Relaxed structures from a DFT study of these cases:
- a Si dangling bond (backed by two O and one Ge) with added Cl near the interface of SiO2 on Ge(001)
- a Si dangling bond (backed by two O and one Ge) near the interface of SiO2 on Ge(001)

They can include metastable forms and reference structures, such as a clean host or a free molecule. Learned potentials proposed many of the starting structures, and made any amorphous part.

A periodic cell (Ge96H3O71Si30, charge -1), relaxed in r2SCAN:
200
Lattice="11.3532 0 0 0 11.3532 0 -0.0758 -0.4005 28.642" pbc="T T T"
O 0.034 5.682 0.389
O 5.615 11.28 0.387
Ge 9.803 10.103 0.504
Ge 7.023 6.927 0.762
Ge 10.281 4.395 0.892
Ge 6.704 1.137 1.094
Ge 2.01 1.859 1.113
Ge 3.649 3.711 1.077
Ge 4.52 10.069 1.059
Ge 1.134 6.824 1.186
Ge 11.139 8.617 2.139
Ge 8.435 5.488 2.167
Ge 0.053 2.746 2.304
Ge 5.7 8.363 2.298
Ge 8.466 11.265 2.26
Ge 5.463 2.748 2.397
Ge 2.854 11.299 2.385
Ge 2.714 5.493 2.454
Ge 9.834 7.039 3.59
Ge 1.324 9.835 3.649
Ge 9.888 1.338 3.667
Ge 7.035 4.133 3.677
Ge 4.221 6.969 3.704
Ge 7.105 9.815 3.729
Ge 4.219 1.282 3.898
Ge 1.321 4.129 3.891
Ge 8.47 2.74 5.105
Ge 5.649 5.566 5.125
Ge 11.22 5.628 5.127
Ge 2.763 8.413 5.078
Ge 8.481 8.381 5.134
Ge 11.299 11.259 5.102
Ge 5.665 11.191 5.194
Ge 2.77 2.706 5.253
Ge 1.349 7.005 6.538
Ge 9.899 9.819 6.54
Ge 1.327 1.289 6.598
Ge 7.08 1.303 6.559
Ge 4.228 4.156 6.577
Ge 9.839 4.188 6.556
Ge 7.043 6.987 6.556
Ge 4.173 9.797 6.557
Ge 5.64 2.716 7.98
Ge 11.273 2.757 7.955
Ge 2.776 5.575 7.959
Ge 8.441 5.581 7.995
Ge 5.605 8.386 7.956
Ge 11.302 8.415 7.986
Ge 2.762 11.223 7.982
Ge 8.479 11.229 7.968
Ge 4.197 1.288 9.386
Ge 9.882 1.324 9.367
Ge 1.362 4.144 9.388
Ge 7.044 4.145 9.409
Ge 4.2 6.98 9.387
Ge 9.869 6.992 9.414
Ge 1.352 9.832 9.424
Ge 7.023 9.808 9.367
Ge 5.611 -0.142 10.799
Ge 11.28 -0.065 10.809
Ge 2.776 2.702 10.809
Ge 8.466 2.704 10.797
Ge 5.606 5.553 10.809
Ge 11.303 5.56 10.814
Ge 2.798 8.409 10.795
Ge 8.429 8.421 10.818
Ge 7.049 1.266 12.197
Ge 4.21 4.108 12.218
Ge 9.897 4.095 12.219
Ge 1.385 7.007 12.197
Ge 7.004 6.989 12.237
Ge 9.822 9.902 12.204
Ge 1.356 1.306 12.273
Ge 4.192 9.813 12.253
Ge 11.301 8.513 13.513
Ge 5.651 2.657 13.606
Ge 2.801 5.549 13.593
Ge 8.448 5.521 13.566
Ge 2.75 -0.15 13.691
Ge 8.406 -0.099 13.718
Ge 11.289 2.702 13.722
Ge 5.571 8.385 13.701
Ge 9.926 7.002 14.811
Ge 7.075 4.074 15.001
Ge 4.194 1.285 15.053
Ge 1.341 4.231 15.068
Ge 4.132 6.966 15.114
Ge 1.34 9.778 15.133
Ge 6.974 9.791 15.144
Ge 9.844 1.294 15.183
Ge 0.376 6.194 16.209
Ge 3.048 3.024 16.302
Ge 5.481 5.313 16.33
Ge 8.702 8.472 16.27
Ge 2.23 7.866 16.369
Ge 5.537 -0.119 16.537
Ge 8.781 3.083 16.451
Ge 11.01 10.935 16.532
H 9.853 4.158 16.624
O 4.214 4.217 16.926
O 9.952 9.561 16.851
O 6.676 0.949 17.377
O 2.421 2.326 17.823
O 6.492 5.693 17.754
O 10.854 6.068 17.766
O 8.285 7.672 17.782
H 2.52 8.185 17.833
O 4.597 10.442 17.847
O 8.353 2.73 18.148
O 5.714 8.1 18.122
O 11.265 0.009 18.248
Si 6.947 7.087 18.448
Si 7.04 1.916 18.623
O 1.281 4.526 18.711
Si 5.167 9.381 18.94
O 5.829 2.916 18.967
Si 2.18 3.255 19.118
Si 0.143 5.577 19.163
O 8.938 10.562 19.381
Si 10.543 10.72 19.555
O 3.534 3.855 19.731
O 6.391 9.994 19.774
O 0.811 6.847 19.914
O 11.078 9.229 19.874
O 7.281 1.096 19.988
O 4.043 8.861 19.959
Si 5.067 3.7 20.133
O 10.393 4.855 20.079
O 7.263 7.001 20.054
Si 7.623 10.897 20.25
O 1.496 2.416 20.318
O 5.596 5.188 20.367
O 10.846 0.32 20.827
Si 0.497 8.174 20.785
Si 6.863 5.826 21.109
O 9.552 2.586 21.209
O 8.055 4.745 21.219
Si 9.564 4.202 21.296
O 1.863 8.868 21.318
Si 3.401 8.379 21.356
O 3.368 6.752 21.475
O 5.184 2.99 21.586
O 1.648 4.54 21.838
O 7.849 10.646 21.821
Si 10.436 1.424 21.927
Si 1.59 2.894 21.87
O 11.05 7.688 22.112
Si 2.651 5.678 22.469
O 0.362 2.153 22.595
O 6.425 6.277 22.606
O 4.205 9.068 22.579
O 2.9 2.401 22.657
O 10.289 4.592 22.693
Si 4.254 3.253 22.89
O 9.65 0.676 23.129
O 3.845 4.807 23.147
Si 8.161 0.063 23.212
O 7.155 1.309 23.43
O 1.758 6.576 23.477
O 4.86 0.118 23.588
Si 0.348 7.395 23.577
Si 4.347 9.975 23.918
O 8.308 5.327 24.102
Si 7.038 6.298 24.119
O 5.046 2.698 24.16
Si 9.893 5.125 24.164
Si 5.775 1.263 24.267
O 0.602 8.823 24.271
O 10.67 6.511 24.435
O 7.506 7.812 24.361
O 7.932 10.373 24.419
O 2.891 10.141 24.574
O 5.468 9.342 24.904
Si 7.075 9.179 25.107
Si 1.622 9.489 25.32
O 10.207 4.096 25.374
O 6.131 5.759 25.369
O 6.064 1.023 25.845
O 8.288 2.429 26.087
O 0.833 10.606 26.19
O 2.202 8.32 26.276
Si 9.203 3.679 26.581
O 7.476 9.057 26.666
Si 6.859 2.08 26.789
O 6.005 3.478 26.832
Si 6.545 5.013 26.776
O 8.175 4.919 26.891
Si 8.827 8.283 27.307
Si 0.818 10.891 27.793
O 9.958 3.264 27.937
Si 2.444 8.38 27.87
O 1.697 0.867 28.076
O 5.978 5.804 28.076
O 3.949 8.853 28.203
O 7.185 1.528 28.254
H 3.934 3.663 28.284
O 10.746 -0.277 28.521
O 2.099 6.945 28.487
O 8.233 7.333 28.521
O 1.459 9.541 28.482

A periodic cell (Ge96H3O71Si30, charge +1), relaxed in r2SCAN:
200
Lattice="11.3532 0 0 0 11.3532 0 -0.0758 -0.4005 28.642" pbc="T T T"
O 0.107 5.605 0.275
O 6.332 10.614 0.404
Ge 9.667 10.074 0.672
Ge 6.837 6.832 0.823
Ge 10.341 4.355 0.861
Ge 3.622 3.667 0.972
Ge 6.896 1.061 1.066
Ge 1.976 1.823 1.068
Ge 1.176 6.769 1.079
Ge 4.639 9.873 1.054
Ge 8.513 5.518 2.079
Ge 11.144 8.52 2.085
Ge 0.08 2.73 2.332
Ge 5.445 2.662 2.262
Ge 2.971 11.305 2.291
Ge 2.728 5.445 2.406
Ge 5.63 8.196 2.466
Ge 8.579 11.312 2.457
Ge 7.064 4.099 3.547
Ge 1.368 9.821 3.542
Ge 9.835 7.018 3.596
Ge 9.98 1.388 3.791
Ge 4.135 6.863 3.812
Ge 7.097 9.771 3.754
Ge 4.256 1.267 3.875
Ge 1.346 4.12 3.884
Ge 8.458 2.763 5.109
Ge 5.666 5.471 5.107
Ge 11.242 5.616 5.121
Ge 2.709 8.386 5.089
Ge 0.031 11.226 5.104
Ge 2.797 2.691 5.236
Ge 8.495 8.356 5.15
Ge 5.675 11.176 5.201
Ge 7.051 6.932 6.537
Ge 4.169 9.773 6.537
Ge 9.94 9.792 6.53
Ge 1.38 1.266 6.603
Ge 7.091 1.292 6.56
Ge 4.254 4.104 6.591
Ge 9.847 4.186 6.55
Ge 1.333 6.984 6.567
Ge 11.288 2.732 7.936
Ge 5.607 8.348 7.929
Ge 8.509 11.211 7.946
Ge 5.656 2.682 8.005
Ge 2.798 5.549 7.951
Ge 8.452 5.558 8.005
Ge 11.304 8.391 8.014
Ge 2.792 11.197 7.996
Ge 7.038 9.783 9.336
Ge 4.219 1.257 9.407
Ge 9.896 1.304 9.357
Ge 1.378 4.118 9.375
Ge 7.058 4.123 9.421
Ge 4.21 6.957 9.383
Ge 9.874 6.965 9.43
Ge 1.37 9.809 9.43
Ge 11.293 -0.083 10.8
Ge 2.789 2.681 10.808
Ge 8.483 2.679 10.799
Ge 5.619 5.54 10.813
Ge 11.322 5.528 10.812
Ge 2.812 8.381 10.8
Ge 8.427 8.398 10.81
Ge 5.638 11.179 10.799
Ge 7.061 1.248 12.202
Ge 4.222 4.094 12.217
Ge 9.918 4.065 12.218
Ge 1.398 6.975 12.201
Ge 7.011 6.976 12.249
Ge 9.832 9.876 12.185
Ge 1.362 1.284 12.264
Ge 4.218 9.78 12.251
Ge 11.299 8.477 13.502
Ge 5.66 2.65 13.611
Ge 2.818 5.528 13.606
Ge 8.466 5.497 13.554
Ge 2.761 -0.179 13.66
Ge 8.423 -0.127 13.706
Ge 11.308 2.677 13.728
Ge 5.591 8.377 13.732
Ge 9.919 6.977 14.815
Ge 4.178 1.269 15.019
Ge 7.104 4.065 15.004
Ge 1.351 4.212 15.078
Ge 4.152 6.943 15.135
Ge 1.361 9.737 15.095
Ge 9.859 1.25 15.169
Ge 7.001 9.8 15.171
Ge 0.37 6.168 16.216
Ge 3.058 2.998 16.308
Ge 8.701 8.438 16.301
Ge 8.81 3.049 16.434
Ge 5.524 5.305 16.359
Ge 2.232 7.839 16.369
Ge 5.532 -0.084 16.515
Ge 11.037 10.878 16.489
H 9.904 4.104 16.585
O 10.023 9.472 16.823
O 4.273 4.163 16.863
O 6.542 1.085 17.373
O 6.467 5.675 17.834
O 10.824 6.009 17.752
O 8.271 7.656 17.819
H 2.512 8.195 17.825
O 4.571 10.421 17.764
O 2.471 2.351 17.856
O 8.374 2.717 18.125
O 5.694 8.079 18.116
O -0.018 -0.051 18.189
Si 6.928 7.085 18.5
Si 7.013 2 18.626
O 1.181 4.45 18.791
Si 5.144 9.389 18.882
O 5.912 3.093 19.03
Si 2.247 3.299 19.146
Si 0.094 5.573 19.18
O 8.922 10.665 19.215
Si 10.523 10.752 19.485
O 3.575 4.084 19.594
O 6.386 10.022 19.672
O 0.771 6.885 19.852
O 4.01 8.907 19.908
O 10.952 9.256 19.922
O 7.232 1.128 19.962
O 7.23 7.046 20.113
Si 7.619 10.928 20.131
Si 5.047 3.819 20.159
O 10.328 4.954 20.15
O 1.768 2.391 20.396
O 5.576 5.256 20.612
O 10.817 0.431 20.695
Si 0.44 8.188 20.756
O 9.507 2.663 21.236
O 1.806 8.906 21.25
Si 6.867 5.94 21.259
Si 3.346 8.428 21.291
Si 9.542 4.275 21.378
O 8.043 4.847 21.385
O 3.336 6.807 21.449
O 4.982 2.958 21.531
O 7.912 10.616 21.681
O 1.687 4.562 21.831
Si 10.425 1.473 21.856
Si 1.641 2.913 21.927
O 11.046 7.651 22.1
O 0.349 2.188 22.532
Si 2.672 5.718 22.458
O 4.13 9.142 22.513
O 10.291 4.619 22.781
O 6.51 6.479 22.768
O 2.844 2.488 22.91
Si 4.236 3.308 22.928
O 9.684 0.651 23.04
Si 8.202 0.029 23.072
O 3.89 4.884 23.146
O 7.19 1.271 23.296
O 4.823 0.206 23.468
O 1.77 6.586 23.486
Si 0.364 7.401 23.559
Si 4.306 10.07 23.817
Si 5.817 1.29 24.132
O 5.176 2.769 24.109
Si 9.915 5.177 24.244
O 8.33 5.393 24.248
O 0.632 8.849 24.21
O 7.971 10.3 24.244
Si 7.041 6.334 24.311
O 10.698 6.567 24.489
O 2.882 10.247 24.548
O 7.468 7.795 24.843
O 5.445 9.426 24.78
Si 7.028 9.316 25.098
Si 1.636 9.525 25.256
O 10.231 4.161 25.471
O 6.107 5.642 25.478
O 6.125 0.962 25.701
O 8.331 2.407 26.051
O 2.255 8.368 26.219
O 0.786 10.57 26.161
Si 9.209 3.656 26.617
Si 6.913 1.957 26.701
O 7.316 9.709 26.651
O 6.03 3.313 26.896
Si 6.515 4.871 26.864
O 8.148 4.844 27.033
Si 2.486 8.395 27.805
Si 0.723 10.81 27.757
O 9.943 3.155 27.965
O 1.478 0.85 28.076
O 7.242 1.224 28.105
O 4.017 8.841 28.142
H 3.858 3.633 28.175
O 5.873 5.528 28.215
Si 7.468 9.308 28.18
O 2.16 6.954 28.426
O 7.3 7.738 28.383
O 10.593 10.839 28.394
O 1.503 9.536 28.46

A periodic cell (Ge96H3O71Si30, net moment 1 μB), relaxed in r2SCAN:
200
Lattice="11.3532 0 0 0 11.3532 0 -0.0758 -0.4005 28.642" pbc="T T T"
O 6.547 10.372 0.222
O 0.091 5.683 0.319
Ge 9.726 10.101 0.707
Ge 6.852 6.848 0.799
Ge 10.334 4.413 0.888
Ge 3.609 3.705 1.03
Ge 4.75 10.085 1.022
Ge 6.661 0.919 1.077
Ge 1.968 1.856 1.108
Ge 1.177 6.812 1.16
Ge 8.473 5.527 2.112
Ge 11.153 8.571 2.145
Ge 5.45 2.721 2.3
Ge 0.056 2.763 2.344
Ge 2.921 11.319 2.322
Ge 8.49 -0.018 2.413
Ge 5.606 8.288 2.391
Ge 2.709 5.466 2.466
Ge 7.034 4.138 3.599
Ge 9.816 7.041 3.605
Ge 1.341 9.874 3.604
Ge 9.916 1.395 3.757
Ge 4.156 6.929 3.783
Ge 7.094 9.771 3.751
Ge 4.231 1.303 3.872
Ge 1.326 4.127 3.919
Ge 8.436 2.779 5.117
Ge 5.646 5.532 5.125
Ge 11.22 5.636 5.133
Ge 2.711 8.421 5.092
Ge 11.322 11.265 5.121
Ge 8.477 8.371 5.167
Ge 5.659 11.195 5.179
Ge 2.782 2.7 5.26
Ge 4.161 9.805 6.54
Ge 9.906 9.818 6.546
Ge 1.345 1.287 6.613
Ge 7.065 1.306 6.557
Ge 4.234 4.141 6.591
Ge 9.825 4.203 6.557
Ge 1.325 7.011 6.56
Ge 7.032 6.964 6.563
Ge 11.266 2.758 7.946
Ge 5.588 8.383 7.943
Ge 5.637 2.707 7.997
Ge 2.775 5.573 7.955
Ge 8.431 5.576 8.013
Ge 11.29 8.416 8.009
Ge 2.769 11.218 7.995
Ge 8.476 11.234 7.957
Ge 4.198 1.282 9.4
Ge 9.875 1.324 9.359
Ge 1.359 4.142 9.38
Ge 7.039 4.137 9.421
Ge 4.192 6.978 9.384
Ge 9.861 6.986 9.427
Ge 1.354 9.828 9.43
Ge 7.016 9.808 9.35
Ge 5.615 -0.149 10.8
Ge 11.276 -0.064 10.798
Ge 2.771 2.702 10.805
Ge 8.465 2.697 10.8
Ge 11.303 5.55 10.814
Ge 5.601 5.556 10.809
Ge 2.794 8.4 10.801
Ge 8.414 8.419 10.809
Ge 7.048 1.262 12.199
Ge 4.205 4.11 12.214
Ge 9.9 4.084 12.217
Ge 1.382 6.993 12.2
Ge 6.998 6.991 12.239
Ge 4.2 9.801 12.248
Ge 9.818 9.895 12.185
Ge 1.347 1.304 12.259
Ge 11.283 8.494 13.499
Ge 5.643 2.658 13.603
Ge 2.803 5.546 13.602
Ge 8.449 5.517 13.551
Ge 2.746 -0.159 13.657
Ge 8.412 -0.106 13.708
Ge 11.294 2.696 13.723
Ge 5.576 8.389 13.716
Ge 9.908 6.992 14.815
Ge 4.168 1.279 15.023
Ge 7.086 4.074 14.987
Ge 1.338 4.229 15.072
Ge 4.143 6.96 15.126
Ge 1.351 9.753 15.085
Ge 9.854 1.27 15.174
Ge 6.987 9.804 15.152
Ge 0.366 6.19 16.211
Ge 3.047 3.018 16.295
Ge 5.511 5.313 16.341
Ge 8.692 8.46 16.29
Ge 8.797 3.075 16.419
Ge 2.227 7.86 16.361
Ge 5.52 -0.098 16.505
Ge 11.039 10.893 16.488
H 9.88 4.139 16.581
O 10.007 9.5 16.818
O 4.242 4.197 16.873
O 6.576 1.053 17.337
O 2.446 2.352 17.834
O 6.494 5.671 17.795
O 10.834 6.059 17.761
O 8.252 7.695 17.814
H 2.498 8.213 17.82
O 4.574 10.415 17.778
O 8.352 2.742 18.11
O 5.66 8.045 18.131
O 0.024 -0.071 18.192
Si 6.925 7.078 18.484
Si 7.007 1.986 18.59
O 1.186 4.471 18.763
Si 5.153 9.377 18.888
O 5.862 3.04 18.977
Si 2.216 3.29 19.127
Si 0.104 5.592 19.176
O 8.964 10.675 19.204
Si 10.563 10.737 19.488
O 3.55 4.034 19.618
O 6.434 9.999 19.625
O 7.237 1.12 19.927
O 0.792 6.876 19.887
O 10.982 9.24 19.934
O 4.046 8.925 19.958
Si 5.041 3.78 20.129
O 10.334 4.955 20.129
O 7.245 7.017 20.094
Si 7.646 10.927 20.097
O 1.693 2.389 20.363
O 5.579 5.23 20.522
O 10.863 0.399 20.709
Si 0.467 8.183 20.788
O 9.545 2.636 21.176
Si 6.865 5.886 21.208
Si 9.549 4.246 21.34
O 8.037 4.787 21.327
Si 3.376 8.41 21.328
O 1.837 8.898 21.281
O 5.038 2.948 21.519
O 3.346 6.785 21.455
O 7.926 10.629 21.647
Si 10.447 1.459 21.844
O 1.684 4.546 21.826
Si 1.635 2.9 21.903
O 11.069 7.659 22.134
O 0.358 2.176 22.542
Si 2.677 5.692 22.459
O 4.168 9.076 22.569
O 10.287 4.578 22.749
O 6.48 6.381 22.717
O 2.866 2.445 22.832
Si 4.253 3.271 22.902
Si 8.204 0.029 23.045
O 9.679 0.666 23.025
O 3.893 4.842 23.13
O 7.176 1.249 23.3
O 4.83 0.143 23.51
O 1.78 6.552 23.497
Si 0.37 7.364 23.594
Si 4.35 9.999 23.883
O 5.155 2.72 24.103
Si 5.813 1.248 24.158
Si 9.901 5.108 24.223
O 8.312 5.3 24.192
O 8.004 10.268 24.179
Si 7.042 6.268 24.251
O 0.644 8.789 24.292
O 10.689 6.497 24.477
O 2.925 10.146 24.614
O 7.532 7.736 24.676
O 5.521 9.38 24.825
Si 7.126 9.241 25.044
Si 1.655 9.47 25.335
O 10.202 4.084 25.443
O 6.109 5.645 25.45
O 6.12 0.937 25.723
O 8.323 2.342 26.143
O 0.825 10.562 26.202
O 2.241 8.324 26.322
Si 9.2 3.622 26.634
O 7.593 9.534 26.559
Si 6.87 1.938 26.755
Si 6.509 4.872 26.845
O 6.008 3.321 26.858
O 8.14 4.824 26.996
Si 0.756 10.841 27.799
Si 2.522 8.435 27.904
O 9.972 3.205 27.984
O 1.525 0.879 28.093
Si 7.681 9.136 28.099
O 7.093 1.23 28.177
H 3.837 3.691 28.235
O 5.873 5.551 28.184
O 4.031 8.958 28.167
O 7.598 7.551 28.315
O 10.634 10.904 28.449
O 1.499 9.561 28.52
O 2.241 7.005 28.574

A periodic cell (Ge96H3O71Si30, charge +1), relaxed in HSE06:
200
Lattice="11.3532 0 0 0 11.3532 0 -0.0758 -0.4005 28.642" pbc="T T T"
O 0.086 5.619 0.286
O 6.335 10.612 0.407
Ge 9.678 10.087 0.676
Ge 6.844 6.829 0.823
Ge 10.338 4.358 0.861
Ge 3.625 3.662 0.974
Ge 6.889 1.054 1.067
Ge 1.979 1.821 1.066
Ge 1.171 6.771 1.069
Ge 4.646 9.87 1.054
Ge 8.507 5.508 2.086
Ge 11.142 8.522 2.081
Ge 5.439 2.649 2.273
Ge 0.083 2.733 2.329
Ge 2.972 11.3 2.288
Ge 2.724 5.446 2.399
Ge 5.636 8.192 2.467
Ge 8.579 11.315 2.458
Ge 7.058 4.09 3.55
Ge 1.365 9.82 3.538
Ge 9.83 7.017 3.591
Ge 9.98 1.393 3.789
Ge 4.132 6.862 3.807
Ge 7.098 9.769 3.752
Ge 4.248 1.259 3.881
Ge 1.346 4.122 3.882
Ge 8.453 2.76 5.111
Ge 5.661 5.466 5.103
Ge 11.237 5.616 5.116
Ge 2.705 8.384 5.084
Ge 8.493 8.353 5.15
Ge 0.027 11.223 5.099
Ge 2.792 2.689 5.235
Ge 5.673 11.169 5.201
Ge 9.843 4.185 6.547
Ge 7.045 6.928 6.533
Ge 4.164 9.766 6.534
Ge 9.936 9.79 6.527
Ge 1.374 1.262 6.601
Ge 7.087 1.288 6.559
Ge 4.25 4.101 6.589
Ge 1.328 6.981 6.562
Ge 11.281 2.728 7.932
Ge 2.791 5.545 7.946
Ge 5.601 8.342 7.925
Ge 8.503 11.206 7.945
Ge 5.651 2.678 8.002
Ge 8.446 5.554 8.002
Ge 11.298 8.388 8.01
Ge 2.787 11.192 7.992
Ge 7.03 9.778 9.332
Ge 4.213 1.251 9.402
Ge 9.889 1.3 9.355
Ge 1.371 4.113 9.37
Ge 7.052 4.118 9.418
Ge 4.204 6.951 9.38
Ge 9.867 6.962 9.425
Ge 1.363 9.805 9.427
Ge 11.286 -0.089 10.798
Ge 2.781 2.674 10.801
Ge 8.475 2.673 10.796
Ge 5.611 5.534 10.809
Ge 11.313 5.523 10.806
Ge 2.804 8.375 10.795
Ge 8.419 8.393 10.804
Ge 5.629 11.173 10.797
Ge 7.052 1.241 12.2
Ge 4.214 4.084 12.21
Ge 9.91 4.061 12.213
Ge 1.389 6.968 12.195
Ge 7.003 6.973 12.243
Ge 4.205 9.776 12.248
Ge 9.822 9.869 12.181
Ge 1.356 1.279 12.261
Ge 8.456 5.492 13.548
Ge 11.29 8.469 13.496
Ge 5.648 2.641 13.608
Ge 2.807 5.518 13.596
Ge 2.749 -0.186 13.661
Ge 8.412 -0.135 13.703
Ge 11.299 2.671 13.72
Ge 5.579 8.371 13.721
Ge 9.912 6.969 14.81
Ge 4.168 1.26 15.023
Ge 7.091 4.062 14.996
Ge 1.342 4.202 15.07
Ge 4.141 6.933 15.117
Ge 1.343 9.731 15.093
Ge 9.853 1.244 15.16
Ge 6.984 9.792 15.164
Ge 0.363 6.156 16.21
Ge 3.043 2.99 16.309
Ge 5.505 5.299 16.349
Ge 8.687 8.431 16.287
Ge 8.801 3.044 16.418
Ge 2.223 7.829 16.352
Ge 5.527 -0.089 16.524
Ge 11.018 10.871 16.49
H 9.897 4.102 16.556
O 4.26 4.154 16.838
O 9.979 9.49 16.808
O 6.541 1.076 17.373
O 6.428 5.681 17.824
O 10.841 5.991 17.753
O 8.256 7.623 17.786
H 2.511 8.179 17.809
O 4.58 10.424 17.782
O 2.458 2.356 17.858
O 8.369 2.711 18.104
O 5.703 8.094 18.12
O -0.037 -0.063 18.186
Si 6.918 7.077 18.488
Si 7.021 1.988 18.622
O 1.203 4.459 18.808
Si 5.147 9.392 18.897
O 5.923 3.074 19.045
Si 2.258 3.299 19.153
Si 0.106 5.572 19.184
O 8.926 10.633 19.249
Si 10.526 10.748 19.497
O 3.595 4.071 19.587
O 6.379 10.024 19.7
O 0.768 6.891 19.855
O 4.015 8.894 19.915
O 10.975 9.264 19.94
O 7.257 1.117 19.952
O 7.229 7.032 20.098
Si 7.622 10.919 20.15
Si 5.057 3.803 20.167
O 10.35 4.945 20.157
O 1.786 2.394 20.406
O 5.596 5.233 20.623
O 10.819 0.44 20.692
Si 0.453 8.188 20.767
O 9.517 2.668 21.247
Si 6.882 5.934 21.252
Si 3.358 8.423 21.303
O 1.821 8.898 21.26
Si 9.559 4.277 21.384
O 8.067 4.857 21.382
O 4.97 2.951 21.539
O 3.347 6.806 21.474
O 7.902 10.622 21.703
O 1.706 4.556 21.844
Si 10.432 1.474 21.858
Si 1.652 2.91 21.936
O 11.063 7.652 22.111
O 0.358 2.185 22.531
Si 2.681 5.713 22.476
O 4.144 9.147 22.514
O 10.3 4.62 22.788
O 6.53 6.479 22.758
O 2.844 2.483 22.927
Si 4.235 3.302 22.938
O 9.69 0.651 23.039
Si 8.209 0.03 23.088
O 3.895 4.876 23.163
O 7.198 1.267 23.323
O 4.83 0.208 23.48
O 1.776 6.576 23.499
Si 0.375 7.397 23.569
Si 4.318 10.071 23.82
Si 5.82 1.289 24.146
O 5.18 2.766 24.113
Si 9.923 5.177 24.248
O 8.342 5.4 24.247
O 0.642 8.843 24.221
Si 7.054 6.34 24.3
O 7.987 10.305 24.263
O 10.71 6.562 24.495
O 2.894 10.241 24.546
O 7.477 7.8 24.827
O 5.459 9.431 24.778
Si 7.039 9.315 25.101
Si 1.648 9.527 25.257
O 10.229 4.158 25.474
O 6.12 5.653 25.467
O 6.117 0.975 25.717
O 8.326 2.41 26.065
O 2.267 8.375 26.22
O 0.801 10.575 26.156
Si 9.207 3.659 26.619
Si 6.905 1.973 26.71
O 7.316 9.686 26.659
O 6.029 3.333 26.892
Si 6.521 4.886 26.853
O 8.15 4.849 27.027
Si 0.731 10.812 27.75
Si 2.488 8.397 27.804
O 9.935 3.165 27.969
O 1.479 0.851 28.078
O 7.219 1.249 28.119
H 3.876 3.623 28.177
O 5.886 5.553 28.199
O 4.015 8.832 28.156
Si 7.483 9.309 28.19
O 2.146 6.96 28.418
O 7.348 7.744 28.429
O 10.602 10.829 28.38
O 1.511 9.542 28.454
